Relaxed structures from a DFT study of Cl substituting for Cu at the metastable form of the Σ5 (310)[001] symmetric tilt grain boundary in θ-CuAl2

They can include metastable forms and reference structures, such as a clean host or a free molecule. Learned potentials proposed many of the starting structures, and made any amorphous part.

A periodic cell (112 Al, 1 Cl and 55 Cu atoms), relaxed in r2SCAN with the first 24 atoms held:
168
Lattice="9.5995 0 0 -2.3999 9.4891 0 0 0 26.8257" pbc="T T T"
Al 3.6 2.923 0.104
Al 8.4 2.923 0.104
Al -1.199 8.609 0.603
Al 3.6 8.609 0.603
Al 1.2 2.203 1.254
Al 6 2.203 1.254
Cu 0.021 4.552 1.333
Cu 2.38 4.552 1.333
Cu 4.82 4.552 1.333
Cu 7.179 4.552 1.333
Al 3.6 0.436 1.421
Al 8.4 0.436 1.421
Al 1.2 6.786 1.358
Al 6 6.786 1.358
Al 1.2 6.831 25.486
Al 6 6.831 25.486
Al 1.2 3.562 25.773
Al 6 3.562 25.773
Cu 0.025 1.041 26.032
Cu 2.376 1.041 26.032
Cu 4.824 1.041 26.032
Cu 7.175 1.041 26.032
Al -1.199 5.928 26.422
Al 3.6 5.928 26.422
Al 3.603 2.852 2.866
Al 8.403 2.859 2.863
Al -1.198 6.093 2.878
Al 3.601 6.096 2.872
Cu 0.011 8.309 2.976
Cu 2.408 8.309 2.972
Cu 4.809 8.309 2.964
Cu 7.21 8.31 2.961
Al 1.218 0.961 3.513
Al 6.007 0.96 3.51
Al 6.009 4.25 3.544
Al 1.208 4.252 3.542
Al 1.219 6.705 4.608
Al 6.017 6.708 4.602
Al 3.612 0.313 4.723
Al 8.411 0.316 4.69
Cu 0.01 2.576 5.034
Cu 2.413 2.577 5.047
Cu 4.811 2.567 5.039
Cu 7.213 2.571 5.038
Al -1.186 4.815 5.266
Al 3.623 4.819 5.26
Al -1.184 8.013 5.264
Al 3.623 8.014 5.264
Al 1.21 0.915 6.532
Al 6.026 0.912 6.536
Al 1.212 4.155 6.63
Al 6.013 4.153 6.626
Cu 0.017 6.381 6.856
Cu 2.424 6.384 6.854
Cu 4.826 6.387 6.851
Cu 7.223 6.38 6.858
Al 1.212 8.609 7.133
Al 6.021 8.627 7.089
Al 8.413 2.306 7.244
Al 3.619 2.316 7.257
Al -1.181 4.732 8.437
Al 3.649 4.746 8.398
Al 3.648 7.948 8.439
Al -1.214 7.935 8.464
Cu 0.008 0.662 8.745
Cu 2.412 0.679 8.769
Cu 4.824 0.676 8.76
Cu 7.232 0.679 8.777
Al 1.184 2.899 8.995
Al 6.085 2.921 9.001
Al 1.21 6.018 9.074
Al 6.054 6.064 9.092
Al 1.195 8.449 10.159
Al 3.658 2.228 10.342
Al 5.992 8.453 10.269
Al 8.455 2.066 10.563
Cu 2.446 4.484 10.599
Cu 4.853 4.481 10.623
Cu 0.02 4.383 10.669
Cu 7.258 4.407 10.727
Al 3.499 6.75 10.841
Al 1.227 0.236 10.927
Al 5.992 0.245 10.931
Al -1.109 6.73 10.87
Al 5.925 2.698 12.006
Al 1.496 2.774 12.022
Al 6.005 5.878 12.346
Al 1.141 5.628 12.474
Cu 4.723 8.191 12.483
Cu 7.12 8.326 12.522
Al 3.71 3.958 12.775
Cu 0.03 1.234 12.878
Al 8.455 3.563 12.918
Cl 1.21 9.351 13.04
Al 7.359 0.95 13.354
Al 3.389 6.635 13.558
Al -1.12 6.73 13.555
Al 3.421 1.739 14.229
Cu 7.127 4.963 14.64
Al 5.901 7.243 14.614
Al 0.907 2.603 14.814
Al 5.922 2.764 14.828
Cu 2.318 4.763 14.753
Cu -0.074 4.87 14.765
Cu 4.754 4.981 14.755
Al -1.667 9.189 14.831
Al 1.164 7.091 14.851
Al 3.555 8.904 15.112
Al 8.252 3.412 16.35
Al 3.542 6.457 16.349
Al -1.264 6.62 16.278
Cu 2.258 1.189 16.428
Cu 4.679 1.216 16.425
Cu 7.089 1.206 16.441
Al 3.531 3.452 16.474
Cu -0.127 1.223 16.62
Al 5.908 8.531 16.889
Al 1.106 5.199 17.004
Al 5.963 5.214 16.962
Al 1.1 8.574 16.964
Al 1.112 2.795 18.133
Al 5.909 2.795 18.093
Al -1.291 9.183 18.199
Al 3.514 9.188 18.157
Cu 7.127 6.922 18.445
Cu -0.076 6.926 18.471
Cu 2.333 6.928 18.467
Cu 4.745 6.931 18.483
Al 3.513 1.503 18.735
Al 8.341 4.678 18.733
Al 8.294 1.488 18.791
Al 3.549 4.715 18.817
Al 1.15 8.581 19.965
Al 5.954 8.563 19.993
Al 1.13 5.352 20.092
Al 5.957 5.354 20.1
Cu 7.144 3.131 20.346
Cu -0.056 3.123 20.369
Cu 2.345 3.119 20.354
Cu 4.751 3.11 20.355
Al 1.156 0.888 20.597
Al 5.962 0.881 20.568
Al -1.254 7.163 20.692
Al 3.554 7.155 20.7
Al 3.558 1.522 21.912
Al 8.351 1.519 21.903
Al 3.575 4.753 21.927
Al 8.37 4.76 21.928
Cu -0.031 8.796 22.191
Cu 2.377 8.806 22.182
Cu 4.763 8.797 22.2
Cu 7.179 8.805 22.206
Al 1.185 6.554 22.478
Al 5.982 6.559 22.482
Al 1.172 3.4 22.599
Al 5.973 3.399 22.593
Al 1.19 0.959 23.768
Al 5.989 0.959 23.766
Al -1.21 7.306 23.881
Al 3.586 7.312 23.885
Cu -0.016 5.042 24.187
Cu 2.398 5.036 24.176
Cu 4.783 5.041 24.185
Cu 7.197 5.035 24.176
Al 3.595 2.722 24.255
Al 8.398 2.72 24.253
Al 1.189 9.154 24.348
Al 5.983 9.153 24.357

A periodic cell (112 Al and 56 Cu atoms), relaxed in r2SCAN with the first 24 atoms held:
168
Lattice="9.5995 0 0 -2.3999 9.4891 0 0 0 26.8257" pbc="T T T"
Al 3.6 2.923 0.104
Al 8.4 2.923 0.104
Al -1.199 8.609 0.603
Al 3.6 8.609 0.603
Al 1.2 2.203 1.254
Al 6 2.203 1.254
Cu 0.021 4.552 1.333
Cu 2.38 4.552 1.333
Cu 4.82 4.552 1.333
Cu 7.179 4.552 1.333
Al 3.6 0.436 1.421
Al 8.4 0.436 1.421
Al 1.2 6.786 1.358
Al 6 6.786 1.358
Al 1.2 6.831 25.486
Al 6 6.831 25.486
Al 1.2 3.562 25.773
Al 6 3.562 25.773
Cu 0.025 1.041 26.032
Cu 2.376 1.041 26.032
Cu 4.824 1.041 26.032
Cu 7.175 1.041 26.032
Al -1.199 5.928 26.422
Al 3.6 5.928 26.422
Al 3.594 2.859 2.875
Al 8.393 2.862 2.874
Al -1.203 6.096 2.885
Al 3.6 6.097 2.886
Cu 0.001 8.316 2.977
Cu 2.401 8.313 2.972
Cu 4.801 8.316 2.977
Cu 7.201 8.313 2.974
Al 1.199 0.974 3.524
Al 5.998 0.973 3.523
Al 1.196 4.263 3.55
Al 5.998 4.263 3.551
Al 1.199 6.722 4.625
Al 5.996 6.718 4.629
Al 3.599 0.324 4.72
Al 8.397 0.325 4.715
Cu -0.01 2.594 5.051
Cu 2.396 2.589 5.061
Cu 4.793 2.589 5.053
Cu 7.194 2.587 5.064
Al -1.207 4.84 5.291
Al 3.603 4.84 5.29
Al -1.203 8.033 5.278
Al 3.602 8.034 5.279
Al 1.182 0.934 6.562
Al 5.988 0.932 6.566
Al 1.194 4.179 6.644
Al 5.987 4.177 6.655
Cu -0.006 6.413 6.881
Cu 2.396 6.412 6.879
Cu 4.796 6.412 6.895
Cu 7.191 6.41 6.887
Al 1.181 8.646 7.148
Al 5.983 8.653 7.137
Al 3.591 2.341 7.277
Al 8.39 2.335 7.277
Al 3.609 4.764 8.445
Al -1.203 4.766 8.453
Al -1.22 7.984 8.474
Al 3.578 7.993 8.462
Cu -0.027 0.697 8.787
Cu 2.385 0.711 8.805
Cu 4.782 0.705 8.78
Cu 7.186 0.716 8.827
Al 1.184 2.945 9.022
Al 6.019 2.948 9.051
Al 1.185 6.136 9.115
Al 6.011 6.083 9.138
Al 5.923 8.502 10.315
Al 1.15 8.537 10.361
Al 3.639 2.188 10.476
Al 8.434 2.118 10.58
Cu 7.219 4.431 10.744
Cu -0.006 4.476 10.67
Cu 2.43 4.547 10.662
Cu 4.8 4.471 10.723
Al -1.241 6.765 10.848
Al 3.527 6.795 10.821
Al 1.204 0.267 10.973
Al 5.907 0.335 11.012
Al 1.396 2.84 11.95
Al 5.978 2.732 12.082
Al 1.1 5.876 12.366
Al 5.976 5.897 12.375
Cu 7.057 8.371 12.545
Cu 4.665 8.282 12.557
Cu 2.093 8.413 12.667
Cu 0.067 1.265 12.915
Al 8.478 3.61 12.933
Al 3.659 3.603 13.017
Al 3.457 6.508 13.502
Al -1.182 6.738 13.519
Al 7.466 1.003 13.561
Al 3.538 0.9 14.067
Cu 7.132 4.969 14.648
Al 5.893 7.29 14.634
Cu 2.302 4.852 14.737
Cu -0.054 4.954 14.725
Al 1.119 7.273 14.703
Al -1.43 9.194 14.733
Al 1.106 2.651 14.751
Al 5.854 2.759 14.84
Cu 4.762 4.965 14.769
Al 3.393 8.921 14.927
Cu 7.116 1.159 16.323
Al 3.495 3.369 16.317
Al 8.303 3.399 16.273
Al -1.251 6.634 16.268
Al 3.54 6.558 16.298
Cu 2.305 1.134 16.394
Cu 4.712 1.179 16.442
Cu -0.082 1.212 16.497
Al 5.974 5.22 16.944
Al 5.961 8.524 16.902
Al 1.13 5.22 16.958
Al 1.152 8.518 16.978
Al 5.943 2.767 18.045
Al 1.145 2.78 18.073
Al 3.565 9.161 18.127
Al -1.259 9.166 18.157
Cu 7.164 6.898 18.449
Cu -0.041 6.897 18.471
Cu 2.371 6.882 18.474
Cu 4.768 6.902 18.459
Al 3.542 1.472 18.713
Al 8.335 1.471 18.709
Al 3.578 4.642 18.715
Al 8.371 4.645 18.692
Al 1.181 8.554 19.963
Al 5.979 8.559 19.96
Al 1.169 5.318 20.079
Al 5.973 5.323 20.071
Cu -0.029 3.097 20.33
Cu 2.374 3.093 20.323
Cu 4.777 3.086 20.323
Cu 7.173 3.1 20.308
Al 5.983 0.856 20.544
Al 1.181 0.861 20.562
Al -1.228 7.143 20.684
Al 3.584 7.135 20.688
Al 3.584 1.506 21.892
Al 8.375 1.508 21.884
Al 3.593 4.726 21.907
Al 8.389 4.734 21.908
Cu -0.015 8.784 22.182
Cu 2.396 8.787 22.183
Cu 4.782 8.787 22.18
Cu 7.195 8.79 22.189
Al 1.194 6.538 22.467
Al 5.992 6.54 22.462
Al 1.187 3.386 22.576
Al 5.988 3.383 22.569
Al 1.196 0.95 23.76
Al 5.995 0.951 23.759
Al -1.202 7.293 23.869
Al 3.601 7.296 23.871
Al 3.596 2.711 24.245
Al 8.397 2.71 24.243
Cu -0.01 5.032 24.176
Cu 2.405 5.027 24.17
Cu 4.79 5.03 24.172
Cu 7.204 5.026 24.167
Al 1.193 9.152 24.342
Al 5.99 9.151 24.344

A periodic cell (112 Al, 1 Cl and 55 Cu atoms), relaxed in r2SCAN with the first 24 atoms held:
168
Lattice="9.5995 0 0 -2.3999 9.4891 0 0 0 26.8257" pbc="T T T"
Al 3.6 2.923 0.104
Al 8.4 2.923 0.104
Al -1.199 8.609 0.603
Al 3.6 8.609 0.603
Al 1.2 2.203 1.254
Al 6 2.203 1.254
Cu 0.021 4.552 1.333
Cu 2.38 4.552 1.333
Cu 4.82 4.552 1.333
Cu 7.179 4.552 1.333
Al 3.6 0.436 1.421
Al 8.4 0.436 1.421
Al 1.2 6.786 1.358
Al 6 6.786 1.358
Al 1.2 6.831 25.486
Al 6 6.831 25.486
Al 1.2 3.562 25.773
Al 6 3.562 25.773
Cu 0.025 1.041 26.032
Cu 2.376 1.041 26.032
Cu 4.824 1.041 26.032
Cu 7.175 1.041 26.032
Al -1.199 5.928 26.422
Al 3.6 5.928 26.422
Al 3.593 2.862 2.867
Al 8.392 2.861 2.868
Al -1.203 6.102 2.877
Al 3.6 6.104 2.872
Cu 0.001 8.318 2.966
Cu 2.402 8.318 2.963
Cu 4.801 8.319 2.968
Cu 7.201 8.317 2.966
Al 1.195 0.975 3.517
Al 5.997 0.976 3.518
Al 1.197 4.268 3.543
Al 5.995 4.27 3.544
Al 1.196 6.731 4.607
Al 5.999 6.727 4.616
Al 3.595 0.335 4.697
Al 8.397 0.33 4.704
Cu -0.011 2.599 5.047
Cu 2.392 2.597 5.043
Cu 4.79 2.599 5.041
Cu 7.194 2.597 5.048
Al -1.212 4.848 5.275
Al 3.594 4.846 5.274
Al -1.201 8.037 5.265
Al 3.599 8.044 5.259
Al 1.184 0.938 6.541
Al 5.985 0.941 6.537
Al 1.19 4.189 6.635
Al 5.992 4.188 6.634
Cu 2.389 6.432 6.848
Cu -0.01 6.413 6.862
Cu 4.79 6.428 6.865
Cu 7.188 6.418 6.873
Al 1.183 8.655 7.112
Al 5.99 8.654 7.12
Al 3.586 2.357 7.251
Al 8.387 2.353 7.264
Al 3.588 4.794 8.406
Al 8.377 4.781 8.44
Al -1.215 7.995 8.445
Al 3.582 7.992 8.457
Cu -0.021 0.699 8.772
Cu 2.386 0.72 8.761
Cu 4.779 0.717 8.754
Cu 7.187 0.715 8.764
Al 1.183 2.952 9.02
Al 5.985 2.966 9.012
Al 1.18 6.139 9.087
Al 5.978 6.163 9.116
Al 1.184 8.564 10.286
Al 3.571 2.244 10.419
Al 8.387 2.245 10.393
Al 5.987 8.565 10.367
Cu 2.374 4.534 10.622
Cu -0.038 4.497 10.681
Cu 4.777 4.504 10.651
Cu 7.186 4.515 10.701
Al -1.251 6.777 10.8
Al 3.575 6.788 10.836
Al 6.001 0.368 10.929
Al 1.193 0.382 10.964
Al 1.206 2.776 12.002
Al 6.033 2.775 12.034
Al 1.152 5.85 12.386
Al 5.925 5.912 12.352
Cu -0.013 8.259 12.459
Cu 2.341 8.317 12.55
Cu 4.793 8.403 12.614
Cu 7.145 8.493 12.655
Al 4.141 1.116 12.846
Al 3.57 3.862 12.792
Al 8.415 3.591 12.964
Al -1.293 6.567 13.521
Al 3.534 6.578 13.603
Al 8.322 0.871 14.078
Cl 2.56 1.104 14.627
Cu 7.097 4.866 14.709
Al 5.898 7.236 14.692
Al 1.112 7.287 14.678
Al 5.876 2.615 14.784
Al 0.902 2.771 14.781
Cu 2.306 4.848 14.756
Cu 4.747 4.893 14.767
Cu -0.07 4.998 14.781
Al 3.438 9.107 14.801
Al -1.488 8.908 14.986
Al -1.248 6.585 16.334
Al 3.544 6.591 16.323
Cu 7.101 1.132 16.423
Al 8.271 3.374 16.353
Cu -0.066 1.193 16.453
Al 3.598 3.444 16.457
Cu 4.709 1.177 16.56
Al 1.143 5.204 16.992
Al 5.941 5.191 16.991
Al 1.181 8.484 17.009
Al 5.959 8.508 16.953
Al 1.159 2.721 18.047
Al 5.957 2.754 18.119
Al -1.221 9.165 18.066
Al 3.564 9.141 18.193
Cu -0.036 6.877 18.515
Cu 2.374 6.863 18.498
Cu 4.78 6.898 18.497
Cu 7.171 6.868 18.489
Al 3.529 1.456 18.711
Al 8.361 1.458 18.722
Al 8.395 4.62 18.732
Al 3.594 4.68 18.818
Al 1.192 8.534 19.983
Al 5.993 8.559 19.968
Al 1.172 5.296 20.107
Al 5.993 5.313 20.115
Cu -0.012 3.069 20.342
Cu 2.382 3.076 20.333
Cu 7.187 3.084 20.347
Cu 4.785 3.078 20.358
Al 1.185 0.837 20.53
Al 5.988 0.854 20.579
Al -1.223 7.126 20.71
Al 3.594 7.129 20.713
Al 3.58 1.491 21.893
Al 8.395 1.499 21.911
Al 3.599 4.718 21.927
Al 8.399 4.715 21.921
Cu -0.014 8.784 22.183
Cu 2.402 8.78 22.201
Cu 4.79 8.782 22.194
Cu 7.199 8.783 22.195
Al 1.198 6.538 22.478
Al 5.994 6.542 22.485
Al 1.192 3.378 22.584
Al 5.994 3.382 22.593
Al 1.196 0.944 23.764
Al 5.998 0.946 23.767
Al -1.197 7.297 23.879
Al 3.601 7.297 23.892
Al 3.6 2.707 24.247
Cu -0.007 5.029 24.18
Cu 2.406 5.024 24.174
Cu 4.791 5.029 24.186
Cu 7.207 5.027 24.177
Al 8.398 2.71 24.254
Al 1.194 9.151 24.349
Al 5.995 9.151 24.352

A periodic cell (112 Al, 1 Cl and 55 Cu atoms), relaxed in r2SCAN with the first 24 atoms held:
168
Lattice="9.5995 0 0 -2.3999 9.4891 0 0 0 26.8257" pbc="T T T"
Al 3.6 2.923 0.104
Al 8.4 2.923 0.104
Al -1.199 8.609 0.603
Al 3.6 8.609 0.603
Al 1.2 2.203 1.254
Al 6 2.203 1.254
Cu 0.021 4.552 1.333
Cu 2.38 4.552 1.333
Cu 4.82 4.552 1.333
Cu 7.179 4.552 1.333
Al 3.6 0.436 1.421
Al 8.4 0.436 1.421
Al 1.2 6.786 1.358
Al 6 6.786 1.358
Al 1.2 6.831 25.486
Al 6 6.831 25.486
Al 1.2 3.562 25.773
Al 6 3.562 25.773
Cu 0.025 1.041 26.032
Cu 2.376 1.041 26.032
Cu 4.824 1.041 26.032
Cu 7.175 1.041 26.032
Al -1.199 5.928 26.422
Al 3.6 5.928 26.422
Al 3.599 2.861 2.881
Al 8.388 2.861 2.864
Al -1.205 6.112 2.863
Al 3.6 6.108 2.871
Cu 0.003 8.326 2.966
Cu 2.401 8.324 2.973
Cu 4.797 8.329 2.955
Cu 7.201 8.325 2.959
Al 1.203 0.984 3.519
Al 5.989 0.99 3.523
Al 1.201 4.268 3.542
Al 5.996 4.265 3.548
Al 1.199 6.734 4.601
Al 5.998 6.739 4.594
Al 3.596 0.34 4.715
Al 8.4 0.348 4.679
Cu -0.011 2.604 5.028
Cu 2.402 2.606 5.07
Cu 4.789 2.601 5.076
Cu 7.192 2.601 5.054
Al -1.216 4.861 5.249
Al -1.195 8.047 5.245
Al 3.607 4.856 5.277
Al 3.607 8.077 5.256
Al 1.187 0.942 6.529
Al 5.958 0.964 6.593
Al 1.187 4.236 6.557
Al 6.007 4.201 6.643
Cu 7.199 6.44 6.844
Cu 2.392 6.458 6.839
Cu 4.803 6.46 6.823
Cu -0.004 6.423 6.858
Al 1.191 8.677 7.133
Al 5.976 8.683 7.084
Al 8.362 2.368 7.249
Al 3.577 2.379 7.331
Al 8.332 4.773 8.435
Al 3.637 4.862 8.363
Al -1.216 7.982 8.396
Al 3.596 8.047 8.392
Cu -0.05 0.711 8.716
Cu 2.381 0.733 8.77
Cu 7.172 0.757 8.8
Cu 4.747 0.737 8.888
Al 1.046 2.982 8.897
Al 5.942 2.977 9.052
Al 1.223 5.887 9.069
Al 5.97 6.141 9.08
Al 1.209 8.307 10.153
Al 5.878 8.5 10.322
Al 8.461 2.197 10.521
Cu 4.724 4.596 10.636
Al 1.12 0.045 10.699
Cu -0.04 4.475 10.652
Cu 7.132 4.469 10.726
Al 3.542 6.817 10.742
Al -1.29 6.734 10.789
Al 6.079 0.443 11
Cl 2.852 3.324 11.286
Al 3.578 1.11 11.459
Al 6.11 2.805 12.245
Al 1.093 6.012 12.187
Al 5.948 5.982 12.301
Cu 4.717 8.411 12.643
Cu -0.064 8.495 12.599
Cu 2.296 8.468 12.584
Cu 7.07 8.509 12.635
Al 0.754 1.435 12.782
Al 8.653 3.604 12.894
Al 3.489 6.434 13.364
Al -1.271 6.607 13.532
Al 3.559 3.132 13.556
Al 8.138 0.827 14.127
Al 3.463 0.615 14.268
Al 1.155 7.214 14.646
Cu -0.031 4.936 14.742
Cu 4.778 4.92 14.718
Cu 7.146 4.874 14.654
Al 5.878 7.235 14.652
Cu 2.345 4.895 14.77
Al 5.966 2.702 14.943
Al 3.491 8.935 14.891
Al 1.142 2.745 14.988
Al -1.353 9.001 14.953
Al 8.324 3.396 16.34
Al -1.245 6.559 16.294
Al 3.548 6.578 16.279
Al 3.564 3.39 16.429
Cu 2.315 1.123 16.522
Cu 4.722 1.138 16.45
Cu 7.124 1.139 16.456
Cu -0.088 1.16 16.486
Al 5.952 5.194 16.944
Al 1.136 8.454 16.93
Al 5.933 8.473 16.937
Al 1.153 5.195 16.983
Al 1.146 2.76 18.107
Al 5.944 2.752 18.091
Al -1.266 9.112 18.19
Al 3.536 9.119 18.163
Cu -0.047 6.861 18.489
Cu 2.356 6.866 18.481
Cu 4.751 6.867 18.482
Cu 7.153 6.859 18.461
Al 8.361 4.62 18.733
Al 3.55 1.436 18.76
Al 8.339 1.442 18.753
Al 3.566 4.645 18.774
Al 1.169 8.522 19.98
Al 5.969 8.527 19.974
Al 1.157 5.294 20.096
Al 5.966 5.304 20.094
Cu -0.033 3.064 20.349
Cu 7.166 3.079 20.344
Cu 2.369 3.073 20.354
Cu 4.77 3.069 20.351
Al 1.176 0.834 20.581
Al 5.979 0.836 20.567
Al -1.237 7.122 20.696
Al 3.571 7.122 20.702
Al 3.577 1.482 21.91
Al 8.372 1.485 21.91
Al 3.587 4.717 21.923
Al 8.385 4.717 21.921
Cu -0.021 8.761 22.202
Cu 2.391 8.771 22.194
Cu 4.777 8.767 22.198
Cu 7.188 8.768 22.198
Al 1.191 6.525 22.478
Al 5.989 6.525 22.472
Al 1.181 3.376 22.593
Al 5.986 3.376 22.59
Al 1.192 0.94 23.763
Al 5.995 0.94 23.765
Al -1.209 7.285 23.889
Al 3.592 7.289 23.887
Cu -0.012 5.023 24.181
Cu 2.404 5.022 24.179
Cu 4.788 5.024 24.182
Cu 7.203 5.021 24.174
Al 3.596 2.704 24.251
Al 8.399 2.704 24.25
Al 1.194 9.149 24.351
Al 5.992 9.147 24.353

A periodic cell (112 Al, 1 Cl and 55 Cu atoms), relaxed in r2SCAN with the first 24 atoms held:
168
Lattice="9.5995 0 0 -2.3999 9.4891 0 0 0 26.8257" pbc="T T T"
Al 3.6 2.923 0.104
Al 8.4 2.923 0.104
Al -1.199 8.609 0.603
Al 3.6 8.609 0.603
Al 1.2 2.203 1.254
Al 6 2.203 1.254
Cu 0.021 4.552 1.333
Cu 2.38 4.552 1.333
Cu 4.82 4.552 1.333
Cu 7.179 4.552 1.333
Al 3.6 0.436 1.421
Al 8.4 0.436 1.421
Al 1.2 6.786 1.358
Al 6 6.786 1.358
Al 1.2 6.831 25.486
Al 6 6.831 25.486
Al 1.2 3.562 25.773
Al 6 3.562 25.773
Cu 0.025 1.041 26.032
Cu 2.376 1.041 26.032
Cu 4.824 1.041 26.032
Cu 7.175 1.041 26.032
Al -1.199 5.928 26.422
Al 3.6 5.928 26.422
Al 3.578 2.863 2.87
Al 8.379 2.865 2.871
Al -1.202 6.106 2.874
Al 3.595 6.108 2.874
Cu -0.013 8.328 2.967
Cu 2.386 8.321 2.978
Cu 4.784 8.33 2.97
Cu 7.185 8.317 2.969
Al 1.169 0.984 3.519
Al 5.964 0.989 3.526
Al 1.178 4.279 3.543
Al 5.979 4.278 3.546
Al 1.166 6.737 4.62
Al 5.959 6.741 4.622
Al 3.567 0.344 4.71
Al 8.373 0.344 4.702
Cu -0.043 2.614 5.045
Cu 2.361 2.61 5.048
Cu 4.755 2.618 5.059
Cu 7.159 2.603 5.058
Al 3.547 4.873 5.284
Al 8.354 4.866 5.279
Al -1.234 8.052 5.262
Al 3.562 8.067 5.278
Al 1.137 0.953 6.537
Al 5.934 0.966 6.574
Al 1.145 4.218 6.617
Al 5.948 4.237 6.603
Cu -0.061 6.436 6.875
Cu 2.338 6.456 6.876
Cu 4.734 6.451 6.89
Cu 7.137 6.454 6.871
Al 1.138 8.676 7.135
Al 5.925 8.683 7.128
Al 3.536 2.378 7.27
Al 8.345 2.37 7.264
Al 3.514 4.815 8.449
Al 8.304 4.814 8.443
Al -1.273 8.02 8.443
Al 3.525 8.025 8.479
Cu -0.076 0.723 8.769
Cu 2.33 0.723 8.752
Cu 7.127 0.739 8.814
Cu 4.718 0.751 8.823
Al 5.888 3.044 8.948
Al 1.106 2.992 8.967
Al 1.109 6.164 9.11
Al 5.915 6.221 9.122
Al 8.342 2.339 10.291
Al 3.439 2.292 10.363
Al 1.143 8.566 10.373
Al 5.938 8.612 10.395
Cu -0.113 4.524 10.712
Cu 2.263 4.484 10.654
Cu 4.65 4.604 10.746
Cu 7.104 4.592 10.705
Al 3.406 6.817 10.836
Al -1.189 6.853 10.799
Al 1.165 0.317 10.932
Al 5.914 0.262 10.984
Al 5.87 2.778 11.685
Al 1.005 2.647 12.013
Al 5.928 6.299 12.053
Al 1.162 5.839 12.396
Cu -0.013 8.346 12.63
Cu 2.36 8.29 12.707
Cu 7.152 8.476 12.656
Cu 4.767 8.518 12.775
Al 3.365 3.577 12.876
Al 8.249 3.551 12.906
Al -1.309 6.439 13.448
Al 3.685 6.347 13.552
Al 6.074 1.24 13.724
Al 3.455 0.685 14.049
Al 8.658 0.945 14.004
Cl 5.398 3.476 14.536
Al 1.267 2.638 14.749
Cu -0.08 4.819 14.719
Cu 2.302 4.862 14.729
Al 1.134 7.145 14.692
Al 5.972 7.171 14.688
Cu 7.102 4.921 14.861
Al -1.232 8.918 14.894
Al 3.566 8.618 15.197
Cu 7.214 1.072 16.326
Al 3.649 6.205 16.35
Al -1.218 6.566 16.307
Cu 0.02 1.133 16.393
Cu 2.43 1.106 16.384
Cu 4.821 1.062 16.401
Al 8.414 3.336 16.399
Al 3.495 3.361 16.37
Al 1.213 8.433 16.95
Al 1.147 5.149 16.972
Al 6.039 8.46 16.962
Al 6.074 5.211 17.108
Al 6.036 2.679 18.017
Al 1.207 2.705 18.069
Al -1.169 9.134 18.147
Al 3.626 9.096 18.155
Cu 2.424 6.823 18.477
Cu 0.028 6.862 18.494
Cu 4.82 6.865 18.507
Cu 7.24 6.888 18.524
Al 3.623 1.407 18.69
Al 8.421 1.418 18.689
Al -1.153 4.629 18.765
Al 3.632 4.617 18.75
Al 1.235 8.514 19.976
Al 6.03 8.534 19.985
Al 1.227 5.285 20.115
Al 6.028 5.278 20.1
Cu 0.037 3.049 20.328
Cu 2.432 3.049 20.326
Cu 4.835 3.042 20.289
Cu 7.23 3.042 20.311
Al 6.027 0.817 20.549
Al 1.233 0.822 20.555
Al -1.17 7.106 20.724
Al 3.618 7.112 20.706
Al 3.635 1.48 21.891
Al 8.431 1.48 21.896
Al -1.173 4.69 21.911
Al 3.625 4.693 21.905
Cu 0.016 8.771 22.192
Cu 2.429 8.765 22.196
Cu 4.817 8.768 22.19
Cu 7.231 8.767 22.203
Al 1.209 6.524 22.479
Al 6.017 6.523 22.47
Al 1.217 3.365 22.579
Al 6.019 3.364 22.562
Al 1.209 0.939 23.764
Al 6.01 0.94 23.761
Al -1.178 7.281 23.88
Al 3.619 7.284 23.882
Al 3.611 2.7 24.242
Al 8.408 2.701 24.245
Cu 0.004 5.017 24.179
Cu 2.419 5.02 24.172
Cu 4.805 5.017 24.164
Cu 7.217 5.016 24.171
Al 1.21 9.149 24.349
Al 6.009 9.15 24.349
